Relaxed structures from a DFT study of these cases:
- an N vacancy with added S near the interface of Si3N4 on Si(001)
- an N vacancy near the interface of Si3N4 on Si(001)

They can include metastable forms and reference structures, such as a clean host or a free molecule. Learned potentials proposed many of the starting structures, and made any amorphous part.

A periodic cell (H18N71SSi163, net moment 1 μB), relaxed in r2SCAN:
253
Lattice="11.5491 0 0 0 11.5491 0 0.5542 0.4135 28.1478" pbc="T T T"
N 6.844 3.527 0.024
Si 6.557 8.948 0.049
N 11.387 5.021 0.08
N 6.555 10.636 0.129
H 0.082 5.991 0.24
N 4.024 3.929 0.464
N 4.153 0.226 0.577
Si 9.708 0.454 0.798
Si 9.915 4.552 0.979
Si 9.71 8.46 0.98
Si 2.465 3.458 1.141
Si 5.627 3.796 1.212
Si 2.545 11.52 1.24
Si 2.813 7.727 1.326
Si 5.643 11.415 1.414
Si 5.207 7.834 1.55
Si 9.966 2.366 2.216
Si 2.122 5.666 2.34
Si 9.767 6.385 2.377
Si 5.881 5.807 2.506
Si 9.627 10.204 2.485
Si 5.991 1.919 2.575
Si 2.165 9.638 2.577
Si 2.266 1.807 2.704
Si 5.716 9.68 2.932
Si 8.036 2.166 3.721
Si 0.186 6.061 3.699
Si 0.203 2.152 3.785
Si 7.871 6.05 3.77
Si 0.101 9.887 3.765
Si 3.965 5.775 3.886
Si 7.825 9.851 3.955
Si 4.146 1.936 4.053
Si 3.841 9.738 4.222
Si 0.194 4.113 5.105
Si 7.936 4.082 5.114
Si 0.176 7.931 5.14
Si 0.174 0.23 5.188
Si 7.899 0.276 5.221
Si 7.859 7.888 5.24
Si 4.054 3.932 5.3
Si 3.957 7.704 5.319
Si 4.011 0.128 5.49
Si 9.841 4.063 6.506
Si 9.819 7.866 6.548
Si 9.821 0.189 6.59
Si 2.073 4.038 6.562
Si 6.029 4.038 6.558
Si 5.94 7.846 6.599
Si 2.03 7.853 6.614
Si 2.021 0.211 6.684
Si 6.021 0.196 6.678
Si 9.83 2.158 7.907
Si 9.834 5.951 7.923
Si 9.824 9.783 7.938
Si 2.054 2.161 7.984
Si 5.992 2.154 7.976
Si 2.072 5.939 7.961
Si 5.986 5.939 7.958
Si 2.082 9.778 7.971
Si 5.988 9.769 7.968
Si 4.025 2.163 9.291
Si 7.931 2.158 9.305
Si 11.702 2.16 9.345
Si 11.727 5.94 9.332
Si 4.03 5.967 9.288
Si 7.916 5.951 9.298
Si 4.036 9.79 9.299
Si 7.909 9.763 9.324
Si 11.731 9.761 9.345
Si 4.039 0.197 10.595
Si 7.919 0.201 10.602
Si 11.735 0.189 10.625
Si 4.026 4.076 10.68
Si 7.908 4.07 10.703
Si 11.735 4.07 10.738
Si 7.922 7.835 10.699
Si 11.747 7.832 10.731
Si 4.045 7.866 10.691
Si 5.976 0.236 11.919
Si 2.124 0.221 11.956
Si 5.95 4.082 12.037
Si 5.986 7.845 12.048
Si 9.824 11.691 11.975
Si 2.135 4.093 12.088
Si 9.819 4.079 12.088
Si 9.823 7.814 12.098
Si 2.137 7.853 12.101
Si 6.065 9.864 13.241
Si 5.916 2.13 13.329
Si 9.834 2.076 13.284
Si 2.102 9.87 13.323
Si 2.171 2.121 13.352
Si 9.836 9.78 13.367
Si 5.946 5.946 13.501
Si 9.817 5.941 13.566
Si 2.168 5.957 13.573
Si 4.125 9.983 14.487
Si 7.887 2.009 14.557
Si 11.763 2.05 14.612
Si 7.914 9.77 14.706
Si 11.746 9.821 14.737
Si 4.043 2.215 14.798
Si 7.839 5.862 14.909
Si 11.774 5.965 14.941
Si 4.101 5.995 15.022
Si 4.149 8.24 15.959
Si 7.958 11.738 16.003
Si 4.132 11.759 16.009
Si 7.882 3.752 16.072
Si 11.709 3.859 16.075
Si 7.79 7.877 16.146
Si 11.682 11.774 16.07
Si 11.849 7.984 16.231
Si 4.083 3.975 16.466
H 9.635 9.787 17.163
Si 2.153 11.621 17.242
Si 9.807 3.189 17.294
Si 9.757 8.294 17.309
Si 9.789 0.726 17.435
Si 2.364 8.618 17.388
Si 6.079 11.699 17.387
Si 5.922 8.534 17.47
Si 6.18 3.247 17.644
Si 1.947 3.697 17.583
N 6.09 10.134 18.187
N 2.108 10.184 18.241
N 6.267 1.569 18.448
N 2.764 7.379 18.539
S 2.387 1.777 18.573
N 5.65 7.369 18.734
H 6.389 6.677 18.826
N 9.764 4.057 18.855
H 11.584 7.193 18.914
H 6.823 10.084 18.91
N 6.636 4.342 18.963
N 1.308 4.581 18.985
Si 4.18 6.824 19.411
N 4.001 5.092 19.455
N 11.077 9.88 19.506
Si 1.353 7.328 19.558
Si 9.789 8.672 19.617
Si 9.853 11.132 19.587
Si 8.211 4.074 19.692
Si 11.291 4.213 19.739
Si 1.205 10.167 19.783
N 8.645 9.972 20.086
Si 6.401 1.683 20.22
Si 5.352 4.288 20.203
Si 11.939 1.13 20.28
Si 2.455 4.926 20.298
N 1.66 8.746 20.518
N 7.804 2.624 20.633
N 11.844 2.8 20.583
N 5.096 2.695 20.718
N 10.361 0.596 20.844
N 1.739 6.36 20.863
H 3.976 10.264 20.887
N 1.5 11.468 20.932
N 9.283 7.72 20.998
H 9.751 1.365 21.121
N 8.38 5.046 21.111
H 6.078 8.626 21.081
N 4.158 7.172 21.188
N 10.954 5.041 21.258
N 5.981 0.539 21.5
Si 2.587 7.763 21.536
H 6.498 5.791 21.609
Si 8.311 9.16 21.608
N 5.768 5.092 21.678
Si 9.603 6.128 21.697
N 3.068 4.36 21.821
N 6.586 9.175 21.774
N 3.971 10.382 21.902
Si 11.203 3.465 22.024
Si 8.246 3.599 22.025
Si 4.872 1.77 22.16
Si 4.272 5.702 22.22
Si 5.686 10.552 22.302
Si 2.633 11.447 22.284
N 3.161 1.551 22.375
N 9.735 2.813 22.43
H 11.578 8.775 22.496
Si 2.492 3.081 22.835
H 10.993 11.525 22.817
N 11.301 7.971 23.05
N 2.409 8.095 23.126
N 0.797 3.003 23.179
N 8.947 9.517 23.232
N 9.298 6.395 23.434
N 7.936 3.806 23.744
N 5.427 2.017 23.817
Si 9.813 8.072 23.837
N 10.884 11.491 23.834
N 8.207 0.934 23.865
Si 9.063 2.419 23.939
N 4.207 5.937 23.921
Si 1.1 7.427 23.927
N 2.109 10.829 23.869
N 6.04 10.81 24.012
N 1.352 5.782 24.073
Si 9.218 11.065 24.18
H 4.434 7.912 24.257
N 3.059 3.514 24.374
Si 2.665 9.234 24.357
Si 6.574 0.868 24.45
H 0.582 5.269 24.492
Si 8.379 5.322 24.495
Si 2.81 5.191 24.741
N 4.298 8.803 24.723
Si 11.965 2.73 24.821
Si 0.785 11.522 24.797
N 7.033 6.301 24.894
Si 5.487 5.631 25.022
N 10.259 2.503 25.084
Si 4.45 2.783 25.066
N 1.396 8.408 25.342
Si 5.554 9.759 25.301
N 1.271 1.479 25.537
N 10.09 8.386 25.563
N 5.222 4.127 25.788
N 11.943 4.079 25.878
N 8.796 10.826 25.859
N 9.11 4.88 26.024
N 6.568 1.004 26.194
N 11.882 10.696 26.17
N 3.91 1.721 26.314
Si 10.307 3.721 26.254
N 6.976 8.832 26.294
Si 11.657 9.018 26.278
Si 8.814 9.216 26.36
N 2.801 5.33 26.482
Si 6.757 7.069 26.454
N 4.746 10.572 26.535
N 5.183 6.506 26.576
Si 2.29 1.71 26.939
Si 5.027 0.631 27.003
H 4.036 10.031 27.011
Si 7.997 11.933 27.032
Si 1.403 4.567 27.147
Si 4.428 5.052 27.069
H 10.285 3.264 27.642
Si 8.573 5.078 27.689
N 7.781 6.578 27.699
Si 11.995 11.061 27.842
N 9.034 1.326 27.896
N 2.041 3.177 27.935
H 2.989 8.327 28.043
N 11.603 9.227 28.047
N 2.031 11.878 28.001
H 7.736 2.973 28.114
H 8.376 7.308 28.079
N 8.839 8.995 28.072

A periodic cell (H18N71SSi163, charge +1), relaxed in HSE06:
253
Lattice="11.5491 0 0 0 11.5491 0 0.5542 0.4135 28.1478" pbc="T T T"
N 6.862 3.531 0.035
Si 6.555 8.945 0.043
N 11.406 5.008 0.114
N 6.542 10.632 0.121
H 0.09 5.981 0.266
N 4.04 3.937 0.475
N 4.152 0.219 0.579
Si 9.704 0.449 0.808
Si 9.921 4.549 0.987
Si 9.71 8.467 0.975
Si 2.486 3.459 1.152
Si 5.642 3.798 1.218
Si 2.546 11.517 1.243
Si 2.819 7.722 1.345
Si 5.639 11.409 1.415
Si 5.21 7.83 1.559
Si 9.963 2.362 2.218
Si 2.127 5.659 2.346
Si 9.77 6.387 2.376
Si 5.888 5.805 2.512
Si 9.629 10.203 2.488
Si 5.991 1.913 2.576
Si 2.168 9.636 2.584
Si 2.268 1.802 2.708
Si 5.716 9.676 2.935
Si 8.035 2.158 3.721
Si 0.187 6.055 3.698
Si 0.2 2.147 3.783
Si 7.876 6.049 3.772
Si 0.102 9.883 3.765
Si 3.967 5.771 3.886
Si 7.825 9.848 3.955
Si 4.148 1.93 4.054
Si 3.841 9.736 4.225
Si 0.185 4.108 5.102
Si 7.931 4.076 5.11
Si 0.172 7.926 5.136
Si 0.168 0.225 5.186
Si 7.896 0.272 5.221
Si 7.856 7.885 5.239
Si 4.049 3.926 5.297
Si 3.953 7.698 5.314
Si 4.007 0.125 5.492
Si 9.833 4.055 6.504
Si 9.814 7.86 6.545
Si 9.814 0.181 6.589
Si 2.065 4.031 6.555
Si 6.024 4.03 6.551
Si 2.025 7.848 6.607
Si 5.934 7.84 6.593
Si 2.014 0.206 6.681
Si 6.016 0.19 6.676
Si 9.818 2.15 7.903
Si 2.059 5.932 7.949
Si 5.974 5.93 7.946
Si 9.821 5.944 7.917
Si 9.813 9.774 7.935
Si 5.982 2.148 7.97
Si 2.042 2.155 7.978
Si 2.072 9.772 7.963
Si 5.977 9.762 7.961
Si 7.917 2.149 9.299
Si 4.014 2.156 9.282
Si 11.69 2.152 9.337
Si 7.899 5.941 9.288
Si 11.715 5.932 9.321
Si 4.016 5.958 9.271
Si 4.025 9.781 9.29
Si 7.892 9.752 9.319
Si 11.72 9.751 9.337
Si 4.026 0.188 10.584
Si 7.901 0.191 10.594
Si 11.719 0.179 10.615
Si 4.01 4.072 10.664
Si 7.891 4.06 10.694
Si 11.719 4.062 10.726
Si 7.889 7.822 10.69
Si 11.73 7.821 10.72
Si 4.027 7.852 10.675
Si 2.11 0.207 11.941
Si 5.959 0.226 11.912
Si 5.929 4.079 12.023
Si 5.952 7.828 12.047
Si 9.807 11.68 11.962
Si 2.119 4.086 12.072
Si 9.802 4.071 12.074
Si 2.124 7.837 12.085
Si 9.794 7.797 12.071
Si 6.027 9.852 13.235
Si 2.157 2.111 13.33
Si 5.894 2.128 13.31
Si 9.818 2.067 13.269
Si 9.8 9.758 13.336
Si 2.082 9.853 13.303
Si 5.92 5.926 13.506
Si 9.784 5.935 13.545
Si 2.146 5.943 13.561
Si 7.865 2.021 14.532
Si 4.089 9.97 14.494
Si 11.753 2.041 14.591
Si 7.883 9.742 14.68
Si 11.714 9.772 14.689
Si 4.021 2.201 14.781
Si 7.819 5.855 14.908
Si 11.739 5.966 14.908
Si 4.067 5.966 15.027
Si 7.89 11.727 15.935
Si 11.659 3.866 16.035
Si 4.137 8.213 15.953
Si 11.642 11.723 15.993
Si 4.111 11.763 16.017
Si 7.866 3.746 16.072
Si 7.777 7.87 16.147
Si 11.828 7.967 16.221
Si 4.068 3.925 16.477
H 9.634 9.81 17.135
Si 2.092 11.528 17.182
Si 9.724 0.697 17.309
Si 9.794 3.172 17.292
Si 9.747 8.315 17.304
Si 2.351 8.568 17.376
Si 6.062 11.694 17.389
Si 5.906 8.523 17.464
Si 1.869 3.751 17.556
Si 6.177 3.226 17.651
N 2.115 10.141 18.229
N 6.085 10.127 18.173
N 6.264 1.558 18.453
N 2.752 7.358 18.547
S 2.033 1.7 18.564
N 5.633 7.366 18.73
H 6.378 6.684 18.831
N 9.792 4.005 18.878
H 11.575 7.209 18.924
H 6.805 10.082 18.902
N 6.638 4.33 18.957
N 1.3 4.621 18.969
Si 4.173 6.81 19.418
Si 9.91 11.141 19.431
N 4 5.077 19.45
N 11.129 9.9 19.453
Si 1.353 7.306 19.567
Si 9.822 8.703 19.615
Si 8.214 4.069 19.686
Si 11.303 4.261 19.767
Si 1.246 10.125 19.778
N 8.736 10.051 20.105
Si 6.406 1.69 20.225
Si 5.357 4.286 20.204
Si 0.642 1.302 20.32
Si 2.464 4.91 20.307
N 10.561 0.828 20.383
N 1.664 8.723 20.537
H 9.931 1.605 20.573
N 7.818 2.625 20.627
N 5.096 2.694 20.714
N 0.468 2.935 20.676
N 1.739 6.339 20.872
H 4.003 10.268 20.893
N 1.546 11.48 20.884
N 9.296 7.762 20.988
N 8.385 5.056 21.093
H 6.128 8.662 21.057
N 4.157 7.157 21.188
N 10.939 5.085 21.272
N 5.988 0.558 21.508
H 6.516 5.777 21.604
Si 2.59 7.732 21.551
Si 8.353 9.211 21.605
N 5.777 5.091 21.67
Si 9.583 6.162 21.697
N 6.629 9.224 21.74
N 3.091 4.36 21.828
N 3.996 10.394 21.905
Si 8.284 3.603 22.011
Si 11.232 3.535 22.077
Si 4.88 1.781 22.169
Si 4.285 5.692 22.227
Si 5.711 10.572 22.308
Si 2.664 11.45 22.289
N 3.158 1.562 22.368
N 9.775 2.801 22.39
H 11.599 8.755 22.509
H 11.031 11.513 22.825
Si 2.504 3.098 22.856
N 11.308 7.955 23.056
N 2.411 8.087 23.134
N 0.816 3.044 23.22
N 8.979 9.544 23.225
N 9.275 6.424 23.424
N 7.985 3.812 23.719
N 5.433 2.018 23.822
Si 9.819 8.087 23.837
N 2.102 10.833 23.845
N 10.893 11.52 23.831
N 8.224 0.947 23.865
Si 9.1 2.42 23.916
N 4.218 5.937 23.925
Si 1.106 7.423 23.948
N 6.063 10.813 24.012
N 1.363 5.782 24.111
Si 9.227 11.081 24.191
H 4.433 7.92 24.262
N 3.078 3.515 24.389
Si 2.667 9.24 24.353
Si 6.588 0.874 24.456
Si 8.387 5.329 24.493
H 0.613 5.278 24.576
N 4.303 8.821 24.709
Si 2.83 5.192 24.762
Si 0.795 11.539 24.8
Si 11.986 2.745 24.852
N 7.037 6.294 24.9
Si 5.491 5.633 25.033
N 10.28 2.524 25.073
Si 4.464 2.781 25.083
N 1.396 8.43 25.339
Si 5.566 9.763 25.303
N 1.292 1.485 25.543
N 10.092 8.403 25.556
N 5.228 4.131 25.797
N 11.949 4.083 25.913
N 8.796 10.832 25.857
N 9.117 4.892 26.018
N 6.574 1.005 26.194
N 11.884 10.713 26.165
N 3.924 1.716 26.321
Si 10.306 3.728 26.261
N 6.979 8.834 26.29
Si 11.654 9.038 26.274
Si 8.813 9.223 26.362
N 2.813 5.33 26.499
Si 6.764 7.069 26.457
N 4.752 10.571 26.531
N 5.189 6.508 26.575
Si 5.039 0.623 27.011
Si 2.308 1.71 26.954
H 4.049 10.026 27.009
Si 7.996 11.932 27.04
Si 4.439 5.053 27.082
Si 1.42 4.564 27.175
H 10.245 3.243 27.639
Si 8.582 5.084 27.689
N 7.787 6.583 27.701
Si 11.992 11.071 27.843
N 9.032 1.316 27.907
N 2.067 3.174 27.947
N 11.596 9.245 28.036
N 2.03 11.88 28.007
H 7.755 2.979 28.127
H 8.38 7.315 28.079
H 2.996 8.322 28.063
N 8.837 8.998 28.068

A periodic cell (H18N71SSi163, net moment 1 μB), relaxed in HSE06:
253
Lattice="11.5491 0 0 0 11.5491 0 0.5542 0.4135 28.1478" pbc="T T T"
N 6.851 3.527 0.034
Si 6.549 8.94 0.037
N 11.396 5.001 0.098
N 6.542 10.627 0.127
H 0.067 5.979 0.229
N 4.029 3.935 0.467
N 4.147 0.224 0.577
Si 9.699 0.447 0.801
Si 9.917 4.543 0.982
Si 9.705 8.463 0.971
Si 2.474 3.459 1.141
Si 5.63 3.798 1.213
Si 2.541 11.52 1.238
Si 2.819 7.723 1.349
Si 5.635 11.408 1.412
Si 5.21 7.832 1.562
Si 9.961 2.36 2.216
Si 2.126 5.659 2.345
Si 9.772 6.383 2.373
Si 5.885 5.804 2.511
Si 9.628 10.201 2.486
Si 5.987 1.914 2.574
Si 2.17 9.641 2.585
Si 2.267 1.806 2.704
Si 5.716 9.679 2.936
Si 8.033 2.161 3.721
Si 0.188 6.058 3.7
Si 0.202 2.151 3.784
Si 7.877 6.049 3.771
Si 0.103 9.886 3.767
Si 3.967 5.773 3.888
Si 7.826 9.85 3.957
Si 4.147 1.935 4.055
Si 3.843 9.741 4.229
Si 0.193 4.111 5.105
Si 7.936 4.079 5.114
Si 0.178 7.929 5.14
Si 0.174 0.229 5.188
Si 7.901 0.275 5.223
Si 7.861 7.887 5.24
Si 4.056 3.931 5.302
Si 3.958 7.702 5.318
Si 4.013 0.13 5.496
Si 9.841 4.061 6.507
Si 9.821 7.865 6.548
Si 9.822 0.189 6.591
Si 2.073 4.037 6.562
Si 6.031 4.037 6.559
Si 5.941 7.845 6.599
Si 2.032 7.852 6.614
Si 2.021 0.212 6.686
Si 6.023 0.196 6.681
Si 9.831 2.157 7.908
Si 9.835 5.949 7.923
Si 9.826 9.782 7.938
Si 2.054 2.161 7.986
Si 5.994 2.155 7.978
Si 2.073 5.938 7.961
Si 5.987 5.938 7.957
Si 2.083 9.778 7.97
Si 5.989 9.768 7.968
Si 4.027 2.163 9.292
Si 7.932 2.158 9.307
Si 11.702 2.161 9.346
Si 11.727 5.94 9.332
Si 4.031 5.966 9.288
Si 7.917 5.95 9.298
Si 4.038 9.789 9.299
Si 7.909 9.762 9.325
Si 11.732 9.761 9.345
Si 4.04 0.196 10.595
Si 7.92 0.201 10.602
Si 11.735 0.189 10.625
Si 4.027 4.076 10.681
Si 7.909 4.069 10.704
Si 11.736 4.07 10.739
Si 7.921 7.834 10.699
Si 11.747 7.832 10.732
Si 4.046 7.865 10.692
Si 5.978 0.236 11.919
Si 2.125 0.22 11.954
Si 5.951 4.082 12.038
Si 5.986 7.843 12.05
Si 9.824 11.692 11.975
Si 2.135 4.093 12.088
Si 9.819 4.081 12.088
Si 9.822 7.813 12.098
Si 2.138 7.852 12.101
Si 6.067 9.864 13.242
Si 5.916 2.128 13.33
Si 9.835 2.077 13.283
Si 2.101 9.87 13.322
Si 2.172 2.12 13.351
Si 9.834 9.781 13.366
Si 5.947 5.945 13.504
Si 9.816 5.942 13.566
Si 2.169 5.956 13.574
Si 4.125 9.983 14.485
Si 7.889 2.011 14.557
Si 11.763 2.052 14.611
Si 7.915 9.772 14.709
Si 11.744 9.82 14.733
Si 4.043 2.212 14.798
Si 7.841 5.862 14.913
Si 11.772 5.966 14.939
Si 4.101 5.99 15.023
Si 4.149 8.238 15.955
Si 7.958 11.743 16.004
Si 4.132 11.756 16.011
Si 7.88 3.749 16.076
Si 11.707 3.859 16.075
Si 7.794 7.88 16.148
Si 11.68 11.772 16.064
Si 11.849 7.987 16.229
Si 4.082 3.969 16.467
H 9.643 9.809 17.155
Si 2.146 11.618 17.237
Si 9.806 3.183 17.297
Si 9.762 8.314 17.308
Si 9.792 0.722 17.43
Si 2.363 8.62 17.384
Si 6.08 11.701 17.387
Si 5.919 8.535 17.466
Si 6.177 3.239 17.65
Si 1.944 3.695 17.584
N 6.1 10.134 18.177
N 2.105 10.182 18.233
N 6.264 1.569 18.453
N 2.762 7.378 18.532
S 2.369 1.774 18.566
N 5.639 7.37 18.725
H 6.378 6.682 18.824
N 9.763 4.048 18.856
H 11.587 7.207 18.895
H 6.833 10.082 18.895
N 6.632 4.337 18.964
N 1.306 4.58 18.984
Si 4.173 6.822 19.41
N 3.999 5.09 19.451
Si 1.356 7.33 19.549
N 11.087 9.877 19.503
Si 9.798 8.675 19.62
Si 9.869 11.13 19.583
Si 8.209 4.071 19.692
Si 11.29 4.209 19.74
Si 1.213 10.167 19.776
N 8.662 9.974 20.088
Si 6.396 1.692 20.223
Si 5.349 4.287 20.204
Si 0.404 1.132 20.268
Si 2.453 4.929 20.294
N 1.667 8.745 20.509
N 7.799 2.63 20.636
N 11.851 2.801 20.583
N 5.091 2.697 20.723
N 10.378 0.601 20.83
N 1.734 6.361 20.856
H 3.976 10.257 20.901
N 1.515 11.472 20.916
N 9.287 7.725 21
H 9.773 1.367 21.119
N 8.38 5.048 21.109
H 6.084 8.635 21.091
N 4.152 7.167 21.184
N 10.949 5.036 21.257
N 5.981 0.55 21.506
Si 2.582 7.758 21.531
H 6.5 5.783 21.605
Si 8.319 9.166 21.608
N 5.764 5.093 21.673
Si 9.602 6.13 21.699
N 3.067 4.364 21.817
N 6.595 9.194 21.77
N 3.977 10.393 21.912
Si 11.203 3.462 22.021
Si 8.252 3.602 22.024
Si 4.871 1.772 22.166
Si 4.267 5.699 22.214
Si 5.691 10.564 22.306
Si 2.635 11.453 22.28
N 3.161 1.556 22.377
N 9.735 2.804 22.422
H 11.578 8.751 22.486
Si 2.491 3.086 22.833
H 10.981 11.54 22.822
N 11.299 7.957 23.049
N 2.404 8.097 23.121
N 0.799 3.013 23.178
N 8.953 9.521 23.23
N 9.288 6.4 23.433
N 7.949 3.807 23.739
N 5.426 2.014 23.823
Si 9.811 8.075 23.831
N 10.876 11.504 23.837
N 8.208 0.938 23.878
Si 9.069 2.419 23.937
N 4.208 5.935 23.917
Si 1.101 7.426 23.93
N 2.098 10.837 23.859
N 6.045 10.81 24.015
N 1.359 5.785 24.089
Si 9.215 11.067 24.186
H 4.418 7.919 24.265
Si 2.655 9.245 24.345
N 3.057 3.511 24.375
Si 6.573 0.868 24.457
H 0.595 5.272 24.517
Si 8.381 5.322 24.495
Si 2.818 5.188 24.745
N 4.287 8.816 24.72
Si 11.973 2.739 24.82
Si 0.779 11.531 24.794
N 7.031 6.291 24.9
Si 5.482 5.628 25.021
N 10.268 2.519 25.076
Si 4.446 2.777 25.068
N 1.387 8.423 25.332
Si 5.55 9.761 25.302
N 1.271 1.483 25.537
N 10.086 8.394 25.556
N 5.212 4.127 25.786
N 11.947 4.082 25.884
N 8.786 10.823 25.861
N 9.113 4.886 26.025
N 6.563 1 26.198
N 11.877 10.706 26.166
N 3.909 1.713 26.315
Si 10.311 3.727 26.255
N 6.971 8.827 26.295
Si 11.648 9.031 26.266
Si 8.808 9.215 26.359
N 2.803 5.327 26.486
Si 6.755 7.062 26.455
N 4.749 10.566 26.541
N 5.181 6.501 26.57
Si 2.292 1.707 26.941
Si 5.027 0.624 27.006
H 4.029 10.03 27.002
Si 7.989 11.926 27.037
Si 4.427 5.048 27.069
Si 1.41 4.559 27.154
H 10.273 3.252 27.64
Si 8.573 5.078 27.689
N 7.775 6.575 27.704
Si 11.986 11.064 27.839
N 9.024 1.315 27.905
N 2.054 3.173 27.938
N 11.592 9.238 28.035
N 2.022 11.88 28.005
H 7.743 2.974 28.125
H 8.371 7.309 28.075
H 2.995 8.324 28.067
N 8.831 8.989 28.068
